Relaxed point defects in Tm2TiO5 (Pnma)

Each is one defect in a periodic cell, named by the atoms that it adds and removes. Nearby atoms may have rearranged, and its site needn't be the most stable one. Unless it was free, the lattice is the bulk crystal's, which may come from another functional.

One interstitial F atom (FO60Ti12Tm24, charge -1), relaxed in r2SCAN:
97
Lattice="10.1788 0 0 0 10.8595 0 0 0 11.119" pbc="T T T"
O 2.316 0.887 0.506
O 2.206 4.525 0.495
O 2.319 8.167 0.506
Tm 3.689 2.758 0.597
Tm 3.687 6.292 0.597
Tm 3.787 9.959 0.658
O 5.013 1.199 1.175
O 5.007 4.526 1.151
O 5.015 7.85 1.174
O 7.85 0.928 1.269
Ti 8.457 2.732 1.301
O 7.74 4.526 1.266
Ti 8.459 6.319 1.301
O 7.854 8.125 1.271
F 6.081 9.955 1.31
Ti 8.46 9.955 1.305
O 0.014 2.725 1.713
O 0.015 6.325 1.713
O 0.034 9.956 1.675
Tm 1.235 0.902 2.488
O 2.53 2.723 2.548
Tm 1.22 4.526 2.513
O 2.53 6.33 2.549
Tm 1.235 8.151 2.488
O 2.575 9.956 2.542
Tm 6.327 0.855 2.985
O 7.613 2.714 3
Tm 6.289 4.526 3.046
O 7.612 6.338 3
Tm 6.328 8.198 2.985
O 7.766 9.958 3.075
O 5.106 2.717 3.89
O 5.107 6.337 3.89
O 5.119 9.955 3.892
O 2.687 0.901 4.281
Ti 3.37 2.713 4.251
O 2.689 4.527 4.29
Ti 3.37 6.34 4.252
O 2.686 8.152 4.281
Ti 3.378 9.956 4.268
O 10.141 0.915 4.391
O 10.122 4.527 4.386
O 10.141 8.137 4.39
Tm 8.788 2.711 4.921
Tm 8.788 6.343 4.92
O 7.384 0.909 5.045
O 7.382 4.527 5.034
O 7.384 8.145 5.045
Tm 8.816 9.956 4.957
O 2.78 2.713 6.063
O 2.78 6.34 6.063
O 2.796 9.956 6.069
Tm 1.382 0.909 6.186
Tm 1.371 4.525 6.179
Tm 1.381 8.145 6.186
O 0.045 2.712 6.729
O 0.045 6.341 6.729
O 0.074 9.957 6.747
O 7.493 2.718 6.824
Ti 6.811 4.527 6.842
O 7.493 6.336 6.824
O 7.498 9.957 6.836
Ti 6.811 0.907 6.85
Ti 6.811 8.147 6.85
O 5.069 0.904 7.222
O 5.07 4.527 7.215
O 5.069 8.149 7.222
Tm 3.865 2.718 8.046
Tm 3.866 6.335 8.047
O 2.565 0.9 8.108
O 2.554 4.527 8.096
O 2.565 8.153 8.108
Tm 3.875 9.957 8.055
O 7.623 0.91 8.573
Tm 8.936 2.71 8.615
O 7.632 4.527 8.556
Tm 8.936 6.344 8.615
O 7.623 8.143 8.573
Tm 8.947 9.956 8.623
O 10.177 0.906 9.407
O 10.146 4.527 9.398
O 10.177 8.146 9.407
Ti 1.735 0.896 9.816
O 2.379 2.715 9.823
Ti 1.701 4.527 9.799
O 2.38 6.338 9.823
Ti 1.735 8.158 9.816
O 5.139 2.739 9.89
O 5.14 6.315 9.891
O 2.438 9.956 9.851
O 5.14 9.955 9.926
Tm 6.452 4.525 10.474
Tm 6.472 0.885 10.552
O 7.879 2.72 10.604
O 7.878 6.334 10.605
Tm 6.475 8.168 10.551
O 7.952 9.957 10.584

One interstitial F atom (FO60Ti12Tm24, charge +1), loosely relaxed in r2SCAN:
97
Lattice="10.1788 0 0 0 10.8595 0 0 0 11.119" pbc="T T T"
O 2.253 0.913 0.537
O 2.278 4.494 0.54
O 2.344 8.127 0.543
Tm 3.624 6.233 0.637
Tm 3.57 10.043 0.627
Tm 3.712 2.694 0.67
O 5.016 4.509 1.221
O 5.041 0.892 1.253
O 7.816 0.902 1.327
O 7.745 4.519 1.342
F 5.012 8.079 1.334
O 7.691 8.096 1.323
Ti 8.409 9.926 1.337
Ti 8.461 2.725 1.373
Ti 8.455 6.3 1.374
O 10.151 9.909 1.691
O 0.012 2.722 1.766
O 0.009 6.316 1.754
Tm 1.189 0.903 2.539
Tm 1.211 8.12 2.527
O 2.526 2.694 2.588
Tm 1.225 4.503 2.555
O 2.532 6.314 2.579
O 2.502 9.948 2.562
Tm 6.302 0.891 3.115
O 7.61 2.701 3.058
Tm 6.292 4.506 3.118
O 7.638 6.312 3.082
O 7.627 9.934 3.052
Tm 6.371 8.118 3.225
O 5.1 2.695 3.909
O 5.101 6.338 3.895
O 5.084 9.911 3.877
O 2.671 0.883 4.309
Ti 3.361 2.691 4.293
O 2.693 4.51 4.321
Ti 3.36 6.32 4.293
O 2.671 8.128 4.298
Ti 3.343 9.936 4.266
O 10.111 0.885 4.412
O 10.129 4.505 4.426
O 10.12 8.132 4.417
Tm 8.784 2.701 4.975
Tm 8.82 6.297 4.979
Tm 8.809 9.953 4.989
O 7.386 0.876 5.091
O 7.38 4.511 5.088
O 7.407 8.135 5.1
O 2.785 2.696 6.098
O 2.797 6.326 6.101
O 2.741 9.932 6.069
Tm 1.354 0.904 6.203
Tm 1.387 4.5 6.22
Tm 1.358 8.118 6.203
O 0.037 2.701 6.756
O 0.062 6.31 6.762
O 0.028 9.941 6.784
Ti 6.792 0.889 6.892
O 7.472 2.7 6.864
Ti 6.806 4.512 6.9
O 7.504 6.322 6.865
Ti 6.812 8.122 6.902
O 7.479 9.93 6.894
O 5.042 0.893 7.185
O 5.068 8.118 7.225
O 5.072 4.523 7.301
Tm 3.772 9.928 7.996
O 2.504 0.902 8.113
Tm 3.877 2.684 8.082
O 2.567 4.505 8.131
Tm 3.861 6.33 8.093
O 2.504 8.115 8.127
O 7.611 0.901 8.617
Tm 8.942 2.708 8.628
O 7.635 4.517 8.604
Tm 8.995 6.291 8.631
O 7.654 8.108 8.616
Tm 8.943 9.955 8.663
O 0 4.488 9.408
O 10.121 0.922 9.452
O 10.139 8.11 9.491
Ti 1.683 0.914 9.819
Ti 1.729 4.487 9.823
Ti 1.705 8.125 9.847
O 4.813 10.654 9.838
O 2.437 2.699 9.871
O 2.4 6.3 9.873
O 2.226 9.955 9.862
O 5.163 2.738 9.996
O 5.153 6.31 10.041
O 4.765 9.175 9.977
Tm 6.466 4.506 10.537
Tm 6.607 7.985 10.487
Tm 6.545 1.025 10.581
O 7.726 9.932 10.649
O 7.924 2.745 10.664
O 7.951 6.273 10.651

One interstitial F atom (FO60Ti12Tm24, atomic moments summing to 0.9 μB), loosely relaxed in r2SCAN:
97
Lattice="10.1788 0 0 0 10.8595 0 0 0 11.119" pbc="T T T"
O 2.341 0.893 0.496
O 2.249 4.527 0.494
O 2.332 8.156 0.496
Tm 3.663 2.783 0.594
Tm 3.672 6.275 0.595
Tm 3.689 9.945 0.608
O 5.064 1.208 1.181
O 5.013 4.525 1.159
O 5.049 7.867 1.178
O 7.812 0.91 1.273
Ti 8.455 2.721 1.299
O 7.755 4.527 1.268
Ti 8.452 6.334 1.299
O 7.803 8.144 1.272
Ti 8.467 9.956 1.304
F 5.836 9.976 1.362
O 0.015 2.718 1.699
O 0.012 6.336 1.7
O 0.039 9.955 1.667
Tm 1.24 0.904 2.493
O 2.535 2.722 2.541
Tm 1.214 4.526 2.514
O 2.533 6.33 2.542
Tm 1.238 8.148 2.494
O 2.584 9.955 2.537
O 7.626 2.713 3.007
O 7.623 6.341 3.006
Tm 6.357 0.866 3.064
Tm 6.304 4.526 3.053
Tm 6.349 8.187 3.058
O 7.747 9.955 3.063
O 5.113 2.71 3.883
O 5.112 6.342 3.882
O 5.131 9.957 3.962
O 2.694 0.903 4.277
Ti 3.374 2.714 4.252
O 2.689 4.526 4.282
Ti 3.373 6.337 4.252
O 2.693 8.149 4.278
Ti 3.382 9.955 4.277
O 10.148 0.91 4.382
O 10.129 4.527 4.381
O 10.148 8.141 4.384
Tm 8.802 2.715 4.927
Tm 8.8 6.339 4.927
O 7.404 0.908 5.049
O 7.391 4.526 5.038
O 7.4 8.145 5.047
Tm 8.831 9.955 4.955
O 2.793 2.715 6.062
O 2.791 6.337 6.061
O 2.79 9.956 6.07
Tm 1.384 0.912 6.18
Tm 1.379 4.526 6.173
Tm 1.384 8.139 6.181
O 0.051 2.716 6.725
O 0.05 6.336 6.725
O 0.074 9.956 6.745
O 7.494 2.715 6.825
Ti 6.814 4.526 6.845
O 7.492 6.337 6.825
O 7.502 9.956 6.833
Ti 6.815 0.904 6.853
Ti 6.814 8.149 6.852
O 5.076 0.904 7.237
O 5.074 4.525 7.227
O 5.076 8.148 7.236
Tm 3.874 2.716 8.043
Tm 3.874 6.335 8.042
O 2.563 0.909 8.106
O 2.555 4.525 8.091
O 2.563 8.142 8.105
Tm 3.869 9.955 8.05
O 7.635 0.907 8.569
Tm 8.943 2.715 8.607
O 7.633 4.526 8.56
Tm 8.942 6.338 8.606
O 7.632 8.146 8.569
Tm 8.959 9.955 8.616
O 10.171 0.911 9.407
O 10.151 4.527 9.383
O 10.168 8.14 9.405
Ti 1.727 0.905 9.802
O 2.378 2.723 9.829
Ti 1.704 4.527 9.773
O 2.378 6.328 9.829
Ti 1.725 8.145 9.8
O 2.392 9.954 9.83
O 5.134 2.729 9.911
O 5.135 6.321 9.908
O 5.122 9.959 9.925
Tm 6.493 0.892 10.503
Tm 6.46 4.526 10.482
Tm 6.486 8.159 10.504
O 7.881 2.714 10.603
O 7.879 6.34 10.602
O 7.921 9.956 10.59

One interstitial F atom (FO60Ti12Tm24, charge +1), loosely relaxed in HSE06:
97
Lattice="10.1788 0 0 0 10.8595 0 0 0 11.119" pbc="T T T"
O 2.252 0.913 0.524
O 2.28 4.495 0.527
O 2.341 8.126 0.532
Tm 3.626 6.229 0.63
Tm 3.563 10.045 0.619
Tm 3.712 2.695 0.662
O 5.043 0.886 1.248
O 5.018 4.506 1.224
O 7.815 0.901 1.336
F 5.012 8.085 1.341
O 7.683 8.097 1.33
Ti 8.398 9.927 1.349
Ti 8.455 2.723 1.383
O 7.746 4.519 1.352
Ti 8.445 6.301 1.382
O 10.128 9.909 1.693
O 10.172 2.721 1.77
O 10.166 6.316 1.753
Tm 1.185 0.903 2.535
Tm 1.209 8.122 2.52
O 2.517 2.695 2.585
Tm 1.221 4.503 2.55
O 2.523 6.314 2.574
O 2.494 9.95 2.556
Tm 6.299 0.891 3.12
O 7.602 2.7 3.061
Tm 6.292 4.506 3.125
O 7.628 6.313 3.083
O 7.614 9.933 3.055
Tm 6.366 8.118 3.237
O 5.077 2.695 3.901
O 5.08 6.334 3.892
O 5.062 9.913 3.877
O 2.668 0.886 4.299
Ti 3.352 2.694 4.284
O 2.691 4.512 4.31
Ti 3.352 6.321 4.283
O 2.671 8.131 4.286
Ti 3.333 9.94 4.258
O 10.113 0.883 4.415
O 10.132 4.507 4.429
O 10.122 8.131 4.415
Tm 8.784 2.702 4.984
Tm 8.82 6.296 4.987
Tm 8.809 9.952 4.996
O 7.385 0.876 5.105
O 7.381 4.511 5.103
O 7.406 8.134 5.113
O 2.783 2.697 6.085
O 2.794 6.326 6.086
O 2.745 9.933 6.059
Tm 1.355 0.904 6.197
Tm 1.386 4.501 6.212
Tm 1.358 8.118 6.195
O 0.035 2.701 6.756
O 0.058 6.309 6.763
O 0.025 9.942 6.78
Ti 6.798 0.89 6.902
O 7.473 2.701 6.877
Ti 6.812 4.513 6.909
O 7.506 6.321 6.877
Ti 6.82 8.122 6.912
O 7.477 9.931 6.905
O 5.064 0.893 7.196
O 5.091 8.118 7.241
O 5.09 4.524 7.3
Tm 3.776 9.93 7.992
O 2.515 0.901 8.108
Tm 3.877 2.684 8.075
O 2.575 4.504 8.128
Tm 3.86 6.328 8.083
O 2.516 8.116 8.126
O 7.624 0.9 8.62
Tm 8.946 2.707 8.637
O 7.645 4.515 8.607
Tm 8.997 6.291 8.638
O 7.664 8.108 8.618
Tm 8.946 9.954 8.663
O 10.144 0.918 9.445
O 0.019 4.489 9.409
O 10.166 8.112 9.481
Ti 1.692 0.91 9.806
Ti 1.737 4.487 9.813
Ti 1.717 8.128 9.841
O 4.814 10.65 9.84
O 2.436 2.698 9.86
O 2.402 6.299 9.864
O 2.234 9.956 9.855
O 5.162 2.736 9.997
O 5.154 6.311 10.038
O 4.775 9.184 9.97
Tm 6.462 4.505 10.545
Tm 6.613 7.984 10.487
Tm 6.546 1.02 10.588
O 7.919 2.741 10.679
O 7.946 6.275 10.662
O 7.73 9.931 10.662

One interstitial F atom (FO60Ti12Tm24, atomic moments summing to 0.9 μB), relaxed in HSE06:
97
Lattice="10.1788 0 0 0 10.8595 0 0 0 11.119" pbc="T T T"
O 2.512 0.877 0.476
O 2.243 4.541 0.468
O 2.25 8.079 0.472
Tm 3.619 2.834 0.555
Tm 3.699 6.311 0.592
Tm 3.64 9.771 0.565
O 5.006 8.022 1.146
O 5.015 4.564 1.153
O 7.905 0.881 1.296
O 5.585 2.14 1.331
Ti 8.462 2.693 1.314
O 7.751 4.501 1.278
Ti 8.421 6.309 1.308
O 7.747 8.124 1.276
Ti 8.466 9.928 1.312
F 5.457 10.764 1.324
O 0.022 2.701 1.663
O 10.145 6.31 1.715
O 0.024 9.92 1.671
Tm 1.265 0.882 2.477
O 2.555 2.71 2.526
Tm 1.212 4.509 2.501
O 2.521 6.309 2.54
Tm 1.213 8.112 2.502
O 2.552 9.914 2.524
O 7.591 6.31 3.006
O 7.66 9.929 3.026
Tm 6.403 0.923 3.135
O 7.708 2.712 3.056
Tm 6.314 4.47 3.065
Tm 6.301 8.14 3.051
O 5.085 6.305 3.867
O 5.106 9.934 3.938
O 5.116 2.706 4.015
O 2.711 0.882 4.245
Ti 3.361 6.311 4.239
Ti 3.375 9.929 4.249
Ti 3.374 2.699 4.258
O 2.686 4.504 4.272
O 2.687 8.122 4.269
O 10.171 0.88 4.369
O 10.139 4.511 4.386
O 10.135 8.122 4.382
Tm 8.789 6.316 4.93
Tm 8.818 9.926 4.944
Tm 8.832 2.704 4.96
O 7.438 0.886 5.074
O 7.402 4.506 5.059
O 7.392 8.129 5.053
O 2.772 2.684 6.044
O 2.786 6.314 6.047
O 2.787 9.939 6.047
Tm 1.386 0.877 6.16
Tm 1.38 4.512 6.166
Tm 1.38 8.121 6.165
O 0.061 2.688 6.739
O 0.036 6.316 6.716
O 0.053 9.937 6.732
O 7.502 2.691 6.845
O 7.475 6.318 6.834
O 7.501 9.941 6.845
Ti 6.829 0.886 6.879
Ti 6.816 4.5 6.855
Ti 6.816 8.131 6.856
O 5.101 0.877 7.229
O 5.088 4.504 7.22
O 5.09 8.129 7.233
Tm 3.867 2.698 8.023
Tm 3.877 6.311 8.028
Tm 3.875 9.927 8.039
O 2.574 0.875 8.112
O 2.562 4.506 8.083
O 2.561 8.122 8.085
O 7.642 0.887 8.595
Tm 8.964 2.697 8.621
O 7.637 4.499 8.561
Tm 8.924 6.316 8.603
O 7.634 8.131 8.564
Tm 8.952 9.933 8.629
O 0.031 0.875 9.438
O 10.161 4.53 9.376
O 10.16 8.106 9.383
Ti 1.762 0.877 9.797
O 2.331 2.714 9.807
Ti 1.7 4.526 9.759
O 2.399 6.312 9.791
Ti 1.701 8.098 9.762
O 2.348 9.902 9.821
O 5.101 2.703 9.862
O 5.132 6.301 9.911
O 5.102 9.933 9.92
Tm 6.512 0.925 10.526
Tm 6.464 4.485 10.49
Tm 6.461 8.125 10.495
O 7.911 2.697 10.604
O 7.87 6.309 10.612
O 7.878 9.941 10.619

One interstitial F atom (FO60Ti12Tm24, charge -1), relaxed in HSE06:
97
Lattice="10.1788 0 0 0 10.8595 0 0 0 11.119" pbc="T T T"
O 2.313 0.888 0.493
O 2.214 4.527 0.483
O 2.314 8.163 0.493
Tm 3.693 2.757 0.59
Tm 3.694 6.296 0.591
Tm 3.78 9.958 0.648
O 5.015 1.194 1.172
O 5.011 4.527 1.152
O 5.018 7.857 1.173
O 7.847 0.929 1.28
Ti 8.448 2.731 1.31
O 7.74 4.527 1.277
Ti 8.448 6.321 1.31
O 7.851 8.126 1.281
F 6.08 9.957 1.316
Ti 8.45 9.957 1.314
O 10.172 2.727 1.708
O 10.172 6.323 1.709
O 0.012 9.958 1.676
Tm 1.23 0.903 2.481
O 2.52 2.722 2.544
Tm 1.217 4.526 2.503
O 2.52 6.33 2.544
Tm 1.231 8.15 2.48
O 2.56 9.957 2.538
Tm 6.326 0.856 2.993
O 7.603 2.715 3.004
O 7.603 6.338 3.003
Tm 6.326 8.198 2.993
Tm 6.288 4.527 3.053
O 7.757 9.958 3.079
O 5.083 2.718 3.885
O 5.084 6.334 3.885
O 5.094 9.958 3.887
Ti 3.36 2.713 4.24
Ti 3.36 6.339 4.24
O 2.685 0.9 4.269
O 2.686 4.526 4.277
O 2.685 8.152 4.268
Ti 3.367 9.956 4.258
O 10.143 0.913 4.391
O 10.124 4.528 4.387
O 10.143 8.139 4.391
Tm 8.788 2.709 4.929
Tm 8.788 6.344 4.929
O 7.383 4.528 5.048
Tm 8.815 9.956 4.962
O 7.384 0.908 5.06
O 7.384 8.145 5.059
O 2.783 2.713 6.05
O 2.783 6.338 6.05
O 2.797 9.956 6.056
Tm 1.381 0.91 6.177
Tm 1.374 4.526 6.171
Tm 1.381 8.143 6.176
O 0.042 2.714 6.728
O 0.043 6.337 6.728
O 0.072 9.957 6.745
O 7.494 2.718 6.835
O 7.495 6.335 6.835
O 7.501 9.956 6.848
Ti 6.82 0.906 6.862
Ti 6.819 4.527 6.854
Ti 6.82 8.147 6.862
O 5.093 0.902 7.231
O 5.092 4.528 7.221
O 5.093 8.149 7.231
Tm 3.868 2.718 8.041
Tm 3.869 6.334 8.041
Tm 3.876 9.956 8.049
O 2.574 0.901 8.103
O 2.563 4.527 8.095
O 2.574 8.151 8.103
O 7.638 0.909 8.576
Tm 8.94 2.711 8.622
O 7.644 4.527 8.56
Tm 8.94 6.343 8.622
O 7.637 8.143 8.576
Tm 8.952 9.956 8.632
O 0.019 0.905 9.409
O 10.166 4.529 9.401
O 0.02 8.146 9.41
Ti 1.744 0.897 9.806
O 2.381 2.716 9.814
Ti 1.708 4.527 9.792
O 2.383 6.336 9.814
Ti 1.744 8.155 9.806
O 2.435 9.956 9.836
O 5.135 2.74 9.89
O 5.136 6.311 9.89
O 5.134 9.958 9.931
Tm 6.449 4.526 10.481
Tm 6.473 0.887 10.557
O 7.881 2.72 10.616
O 7.88 6.333 10.617
Tm 6.474 8.166 10.557
O 7.951 9.958 10.595
